Relaxed structures from a DFT study of (benzene)(1,3-cyclohexadiene)ruthenium adsorbed on amorphous SiO2 with 4.1 Si-CH3 per nm²

They can include metastable forms and reference structures, such as a clean host or a free molecule. Learned potentials proposed many of the starting structures, and made any amorphous part.

A slab (C18H38O54RuSi29), relaxed in r2SCAN+rVV10 with the first 34 atoms held:
140
Lattice="12.0481 0 0 -0.1842 12.0409 0 0 0 32" pbc="T T F"
H 6.495 8.504 5
H 1.397 2.37 5.221
H 5.891 4.253 5.189
H 11.44 11.547 5.236
O 0.269 11.591 5.618
O 0.771 2.226 5.933
O 8.161 3.645 6.092
H 10.633 4.226 6.212
Si 6.606 3.958 6.436
Si 6.571 8.685 6.449
Si 0.771 0.764 6.654
O 7.192 10.182 6.744
H 2.94 4.14 6.884
Si 9.444 3.98 7.027
O 5.941 2.668 7.147
O 7.549 7.546 7.092
O 5.076 8.57 7.086
O 2.237 0.405 7.21
O 6.488 5.182 7.481
O 9.145 0.083 7.704
O 11.695 0.874 7.784
O 9.067 5.368 7.81
O 3.884 10.753 7.875
O 9.703 2.679 7.951
Si 7.654 6.183 7.968
Si 7.948 10.878 8
Si 3.326 0.06 8.346
Si 10.2 1.178 8.301
Si 4.285 9.267 8.312
O 8.806 9.659 8.647
O 2.967 8.441 8.835
O 6.863 11.426 9.101
O 5.329 9.28 9.562
O 2.308 11.819 9.685
Si 2.997 4.305 8.335
O 2.987 5.899 8.48
O 4.469 1.165 8.659
Si 5.357 2.518 8.666
O 4.367 3.745 8.985
O 1.779 3.628 9.171
O 7.328 6.457 9.524
Si 2.847 7.03 9.595
O 6.517 2.624 9.81
O 10.337 1.087 9.901
Si 9.22 9.488 10.205
O 1.42 6.815 10.341
O 10.696 10.056 10.445
O 11.712 3.27 10.588
O 4.145 7.029 10.582
Si 1.284 3.338 10.689
O 9.044 7.976 10.716
Si 7.1 11.458 10.712
O 9.021 3.139 10.83
Si 10.444 2.33 10.938
Si 4.982 8.396 10.915
Si 7.572 2.406 11.025
Si 7.706 7.087 10.959
Si 2.029 0.32 11.132
O 7.928 0.84 11.058
O 8.196 10.354 11.094
O 1.98 1.955 11.215
O 0.34 11.861 11.358
O 6.424 7.954 11.512
O 1.662 4.594 11.683
O 5.879 11.234 11.746
Si 1.174 6.154 11.81
Si 11.46 10.615 11.752
O 3.974 9.249 11.85
O 8.069 5.981 12.056
O 0.341 9.364 12.184
O 2.797 11.664 12.247
O 10.748 1.765 12.41
O 7.039 2.72 12.53
O 11.727 6.195 12.453
O 1.958 7.204 12.796
Si 3.387 10.309 12.933
O 10.424 11.193 12.881
H 10.407 4.315 13.186
H 8.923 3.45 13.288
Si 1.169 8.553 13.316
Si 5.998 11.189 13.409
Si 10.314 0.657 13.511
Si 8.57 5.842 13.61
H 7.112 9.068 13.617
H 8.315 10.344 13.688
O 8.75 0.978 13.827
C 9.479 4.244 13.754
O 6.213 0.665 13.947
Si 7.338 1.815 13.894
O 2.269 9.585 13.864
O 4.569 10.656 13.949
Si 11.318 6.657 14.005
O 9.723 6.968 13.977
C 7.316 10.065 14.011
H 6.292 5.417 14.391
O 0.06 8.05 14.375
H 6.707 7.118 14.557
C 7.088 6.102 14.685
H 9.723 3.966 14.778
H 0.298 0.612 14.894
H 11.949 4.413 14.916
C 11.287 0.826 15.06
H 7.292 10.025 15.102
C 11.922 5.443 15.266
C 7.118 2.775 15.444
H 10.103 9.617 15.414
H 11.201 1.836 15.465
H 6.082 3.116 15.498
H 0.888 5.734 15.548
H 7.769 3.63 15.58
H 7.298 5.95 15.746
H 10.913 0.131 15.817
H 8.066 11.933 16.14
H 11.311 5.486 16.172
H 8.287 8.096 16.18
H 7.279 2.085 16.276
C 10.086 9.284 16.444
H 5.912 10.867 16.753
C 9.048 8.41 16.878
H -0.155 10.347 16.994
C 7.835 11.719 17.181
C 11.096 9.7 17.339
H 6.013 0.453 17.379
C 6.36 11.538 17.49
H 9.676 0.988 17.903
C 8.887 0.284 18.148
C 8.998 8.005 18.224
Ru 9.059 10.227 18.159
H 8.182 7.386 18.575
C 11.028 9.316 18.699
H 5.675 10.01 18.872
C 6.183 10.977 18.905
C 9.976 8.478 19.144
H 11.771 9.67 19.403
H 5.548 11.637 19.512
C 8.533 11.82 19.47
C 7.532 10.802 19.575
H 9.9 8.214 20.191
H 9.372 0.073 20.283
H 7.506 10.255 20.516

A slab (C18H38O54RuSi29), relaxed in r2SCAN+rVV10 with the first 34 atoms held:
140
Lattice="12.0481 0 0 -0.1842 12.0409 0 0 0 32" pbc="T T F"
H 6.495 8.504 5
H 1.397 2.37 5.221
H 5.891 4.253 5.189
H 11.44 11.547 5.236
O 0.269 11.591 5.618
O 0.771 2.226 5.933
O 8.161 3.645 6.092
H 10.633 4.226 6.212
Si 6.606 3.958 6.436
Si 6.571 8.685 6.449
Si 0.771 0.764 6.654
O 7.192 10.182 6.744
H 2.94 4.14 6.884
Si 9.444 3.98 7.027
O 5.941 2.668 7.147
O 7.549 7.546 7.092
O 5.076 8.57 7.086
O 2.237 0.405 7.21
O 6.488 5.182 7.481
O 9.145 0.083 7.704
O 11.695 0.874 7.784
O 9.067 5.368 7.81
O 3.884 10.753 7.875
O 9.703 2.679 7.951
Si 7.654 6.183 7.968
Si 7.948 10.878 8
Si 3.326 0.06 8.346
Si 10.2 1.178 8.301
Si 4.285 9.267 8.312
O 8.806 9.659 8.647
O 2.967 8.441 8.835
O 6.863 11.426 9.101
O 5.329 9.28 9.562
O 2.308 11.819 9.685
Si 2.997 4.306 8.335
O 2.989 5.9 8.481
O 4.469 1.165 8.659
Si 5.357 2.518 8.666
O 4.367 3.745 8.985
O 1.78 3.63 9.171
O 7.328 6.46 9.525
Si 2.85 7.031 9.597
O 6.514 2.625 9.814
O 10.333 1.084 9.9
Si 9.226 9.487 10.203
O 1.423 6.815 10.343
O 10.705 10.05 10.438
O 11.713 3.269 10.583
O 4.149 7.031 10.583
Si 1.284 3.339 10.688
O 9.045 7.976 10.717
Si 7.105 11.455 10.711
O 9.019 3.143 10.816
Si 10.441 2.333 10.93
Si 4.984 8.399 10.918
Si 7.573 2.41 11.026
Si 7.706 7.089 10.961
Si 2.03 0.322 11.131
O 7.919 0.841 11.067
O 8.209 10.36 11.093
O 1.982 1.956 11.214
O 0.339 11.867 11.357
O 6.427 7.961 11.516
O 1.66 4.593 11.684
Si 11.463 10.614 11.746
O 5.888 11.212 11.746
Si 1.175 6.154 11.812
O 3.973 9.249 11.851
O 8.066 5.979 12.056
O 0.353 9.369 12.177
O 2.797 11.665 12.248
O 10.733 1.768 12.402
O 7.061 2.73 12.537
O 11.728 6.196 12.455
O 1.959 7.204 12.799
Si 3.389 10.31 12.933
O 10.421 11.189 12.87
H 10.418 4.31 13.196
H 8.938 3.442 13.298
Si 1.171 8.556 13.314
Si 6 11.193 13.408
Si 10.325 0.654 13.505
Si 8.572 5.835 13.609
H 8.314 10.335 13.656
O 8.763 0.971 13.85
C 9.488 4.242 13.761
H 7.096 9.078 13.81
O 6.21 0.678 13.918
Si 7.351 1.813 13.896
O 2.272 9.586 13.866
O 4.572 10.658 13.948
Si 11.315 6.664 14.004
O 9.719 6.969 13.971
C 7.331 10.113 14.063
H 6.302 5.389 14.391
O 0.055 8.06 14.366
H 6.701 7.091 14.577
C 7.093 6.078 14.691
H 0.371 0.653 14.762
H 9.728 3.973 14.788
H 11.95 4.427 14.935
C 11.369 0.837 15.004
H 7.368 10.207 15.153
C 11.921 5.46 15.274
H 11.286 1.846 15.413
H 6.12 3.22 15.436
H 10.099 9.635 15.395
C 7.107 2.751 15.456
H 0.885 5.756 15.556
H 7.845 3.51 15.691
H 7.309 5.914 15.749
H 11.067 0.136 15.786
H 11.308 5.512 16.179
H 8.296 8.13 16.184
H 7.101 2.016 16.264
H 8.751 0.214 16.354
C 10.116 9.271 16.414
C 9.089 8.412 16.863
H -0.074 10.289 16.928
C 11.178 9.648 17.285
C 8.781 0.099 17.436
H 6.62 11.101 17.465
H 10.356 1.527 17.704
C 7.492 11.435 18.018
H 8.77 2.14 18.129
C 9.416 1.252 18.189
C 9.064 7.992 18.214
Ru 9.222 10.212 18.203
H 8.251 7.378 18.581
C 11.168 9.204 18.62
C 10.102 8.392 19.094
H -0.107 9.53 19.303
C 7.69 11.093 19.387
C 9.664 0.861 19.651
H 10.732 0.887 19.878
H 6.982 10.474 19.927
C 8.956 11.505 19.913
H 10.069 8.103 20.136
H 9.186 1.575 20.334
H 9.223 11.095 20.885

A slab (C18H38O54RuSi29), relaxed in r2SCAN+rVV10 with the first 34 atoms held:
140
Lattice="12.0481 0 0 -0.1842 12.0409 0 0 0 32" pbc="T T F"
H 6.495 8.504 5
H 1.397 2.37 5.221
H 5.891 4.253 5.189
H 11.44 11.547 5.236
O 0.269 11.591 5.618
O 0.771 2.226 5.933
O 8.161 3.645 6.092
H 10.633 4.226 6.212
Si 6.606 3.958 6.436
Si 6.571 8.685 6.449
Si 0.771 0.764 6.654
O 7.192 10.182 6.744
H 2.94 4.14 6.884
Si 9.444 3.98 7.027
O 5.941 2.668 7.147
O 7.549 7.546 7.092
O 5.076 8.57 7.086
O 2.237 0.405 7.21
O 6.488 5.182 7.481
O 9.145 0.083 7.704
O 11.695 0.874 7.784
O 9.067 5.368 7.81
O 3.884 10.753 7.875
O 9.703 2.679 7.951
Si 7.654 6.183 7.968
Si 7.948 10.878 8
Si 3.326 0.06 8.346
Si 10.2 1.178 8.301
Si 4.285 9.267 8.312
O 8.806 9.659 8.647
O 2.967 8.441 8.835
O 6.863 11.426 9.101
O 5.329 9.28 9.562
O 2.308 11.819 9.685
Si 2.992 4.307 8.334
O 2.988 5.901 8.479
O 4.469 1.165 8.66
Si 5.353 2.521 8.664
O 4.359 3.744 8.984
O 1.771 3.633 9.165
O 7.336 6.453 9.53
Si 2.85 7.031 9.595
O 6.515 2.64 9.802
O 10.339 1.094 9.902
Si 9.226 9.491 10.204
O 1.425 6.815 10.343
O 10.709 10.045 10.441
O 11.71 3.28 10.595
O 4.149 7.03 10.583
Si 1.282 3.341 10.685
O 9.046 7.98 10.716
Si 7.108 11.464 10.71
O 9.019 3.149 10.83
Si 10.442 2.338 10.938
Si 4.986 8.397 10.916
O 7.926 0.853 11.037
Si 7.568 2.418 11.015
Si 7.712 7.09 10.964
Si 2.029 0.319 11.131
O 8.207 10.365 11.094
O 1.974 1.952 11.201
O 0.347 11.846 11.366
O 6.428 7.959 11.513
O 1.675 4.592 11.679
Si 1.188 6.152 11.812
Si 11.463 10.601 11.755
O 5.891 11.243 11.751
O 3.983 9.252 11.855
O 8.08 6.002 12.079
O 0.33 9.348 12.211
O 2.804 11.665 12.244
O 10.739 1.768 12.409
O 7.024 2.727 12.519
O 11.743 6.19 12.457
O 1.973 7.203 12.796
Si 3.389 10.311 12.932
O 10.419 11.187 12.866
H 10.389 4.306 13.232
H 8.89 3.47 13.29
Si 1.177 8.543 13.333
Si 5.994 11.214 13.411
Si 10.288 0.644 13.487
Si 8.578 5.867 13.636
H 7.094 9.098 13.681
H 8.312 10.357 13.729
O 8.712 0.933 13.76
H 2.304 2.575 13.826
C 9.45 4.246 13.781
O 6.187 0.693 13.948
Si 7.338 1.821 13.875
O 2.276 9.586 13.868
H 3.822 1.71 13.965
Si 11.353 6.628 14.02
O 9.764 6.954 14.014
C 7.307 10.102 14.049
O 4.567 10.668 13.952
O 0.095 8.018 14.41
C 3.114 2.323 14.524
H 6.264 5.595 14.461
H 6.827 7.255 14.605
H 4.81 3.666 14.654
H 3.273 4.492 14.696
C 7.124 6.212 14.727
H 9.667 3.956 14.807
H 0.241 0.787 14.883
H -0.056 4.353 14.856
C 3.794 3.591 15.049
C 11.213 0.835 15.055
H 7.27 10.081 15.141
C -0.068 5.375 15.234
H 7.356 3.845 15.335
H 2.215 0.519 15.417
C 7.26 2.772 15.448
H 10.998 1.799 15.52
H 0.959 5.643 15.494
C 2.571 1.513 15.681
H 10.951 0.044 15.761
H 7.351 6.061 15.785
H 6.3 2.567 15.93
H 8.057 2.429 16.113
H 11.402 5.388 16.161
H 6.409 0.31 16.57
C 3.819 3.582 16.568
H 4.254 10.828 16.588
C 1.896 2.171 16.764
H 4.47 4.327 17.023
H 1.007 1.789 17.253
C 2.597 3.306 17.267
C 5.686 0.374 17.37
Ru 3.813 1.574 17.43
C 4.391 11.536 17.397
H 2.265 3.836 18.153
H 6.634 2.064 18.349
C 5.812 1.359 18.387
H 2.55 10.994 18.401
C 3.422 11.635 18.421
C 3.724 0.609 19.407
C 4.859 1.459 19.422
H 2.957 0.716 20.165
H 4.953 2.231 20.174

A slab (C18H38O54RuSi29), relaxed in r2SCAN+rVV10 with the first 34 atoms held:
140
Lattice="12.0481 0 0 -0.1842 12.0409 0 0 0 32" pbc="T T F"
H 6.495 8.504 5
H 1.397 2.37 5.221
H 5.891 4.253 5.189
H 11.44 11.547 5.236
O 0.269 11.591 5.618
O 0.771 2.226 5.933
O 8.161 3.645 6.092
H 10.633 4.226 6.212
Si 6.606 3.958 6.436
Si 6.571 8.685 6.449
Si 0.771 0.764 6.654
O 7.192 10.182 6.744
H 2.94 4.14 6.884
Si 9.444 3.98 7.027
O 5.941 2.668 7.147
O 7.549 7.546 7.092
O 5.076 8.57 7.086
O 2.237 0.405 7.21
O 6.488 5.182 7.481
O 9.145 0.083 7.704
O 11.695 0.874 7.784
O 9.067 5.368 7.81
O 3.884 10.753 7.875
O 9.703 2.679 7.951
Si 7.654 6.183 7.968
Si 7.948 10.878 8
Si 3.326 0.06 8.346
Si 10.2 1.178 8.301
Si 4.285 9.267 8.312
O 8.806 9.659 8.647
O 2.967 8.441 8.835
O 6.863 11.426 9.101
O 5.329 9.28 9.562
O 2.308 11.819 9.685
Si 2.996 4.305 8.335
O 2.988 5.899 8.481
O 4.469 1.165 8.659
Si 5.356 2.518 8.665
O 4.365 3.744 8.985
O 1.778 3.629 9.172
O 7.328 6.461 9.525
Si 2.85 7.031 9.595
O 6.517 2.625 9.808
O 10.333 1.085 9.901
Si 9.224 9.488 10.204
O 1.423 6.816 10.342
O 10.702 10.053 10.44
O 11.714 3.265 10.591
O 4.149 7.029 10.582
Si 1.285 3.338 10.69
O 9.044 7.977 10.718
Si 7.103 11.456 10.711
O 9.02 3.142 10.818
Si 10.441 2.33 10.935
Si 4.983 8.399 10.917
Si 7.572 2.411 11.021
Si 7.705 7.09 10.961
Si 2.029 0.321 11.132
O 7.918 0.842 11.066
O 8.205 10.359 11.092
O 1.984 1.955 11.216
O 0.337 11.869 11.358
O 6.426 7.961 11.516
O 1.662 4.594 11.684
Si 11.458 10.619 11.748
O 5.881 11.215 11.741
Si 1.174 6.154 11.81
O 3.968 9.247 11.849
O 8.063 5.981 12.058
O 0.347 9.372 12.181
O 2.795 11.662 12.248
O 10.727 1.768 12.41
O 11.726 6.196 12.449
O 7.05 2.735 12.527
O 1.954 7.205 12.799
Si 3.386 10.307 12.934
O 10.414 11.194 12.87
H 10.404 4.311 13.195
H 8.923 3.444 13.302
Si 1.166 8.557 13.315
Si 5.994 11.198 13.403
Si 10.306 0.655 13.511
Si 8.565 5.84 13.612
H 8.311 10.346 13.624
O 8.743 0.979 13.849
C 9.475 4.243 13.763
H 7.098 9.088 13.802
O 6.192 0.684 13.911
Si 7.33 1.823 13.889
O 2.268 9.585 13.867
O 4.571 10.653 13.947
Si 11.316 6.658 14
O 9.722 6.965 13.972
C 7.335 10.125 14.047
H 6.28 5.452 14.399
O 0.05 8.058 14.368
H 6.742 7.138 14.597
C 7.097 6.11 14.7
H 0.338 0.704 14.796
H 9.719 3.975 14.789
H 11.952 4.418 14.917
C 11.324 0.817 15.031
H 7.391 10.225 15.134
C 11.928 5.449 15.262
C 7.068 2.781 15.434
H 6.102 3.287 15.37
H 9.813 9.209 15.384
H 11.181 1.792 15.502
H 0.897 5.74 15.534
H 7.825 3.516 15.685
H 11.054 0.049 15.761
H 7.317 5.931 15.753
H 11.325 5.498 16.171
H 8.753 0.463 16.326
H 7.003 2.062 16.254
C 9.864 9.054 16.453
H 7.854 8.27 16.596
H 11.844 9.914 16.665
C 8.759 8.507 17.142
H 6.647 11.084 17.128
C 11.006 9.462 17.181
C 8.624 0.201 17.37
C 7.343 11.47 17.872
H 10.557 0.973 18.083
Ru 9.223 10.419 18.124
C 9.626 0.482 18.344
C 8.812 8.278 18.549
C 11.06 9.261 18.584
H 6.24 0.664 19.077
H 7.963 7.854 19.066
H -0.128 9.599 19.146
C 6.707 11.829 19.2
C 9.967 8.657 19.26
H 6.058 11.009 19.517
C 9.168 11.965 19.634
C 7.975 0.056 20.252
H 10 8.541 20.336
H 9.991 11.985 20.346
H 7.857 1.055 20.692
H 7.706 11.388 21.079
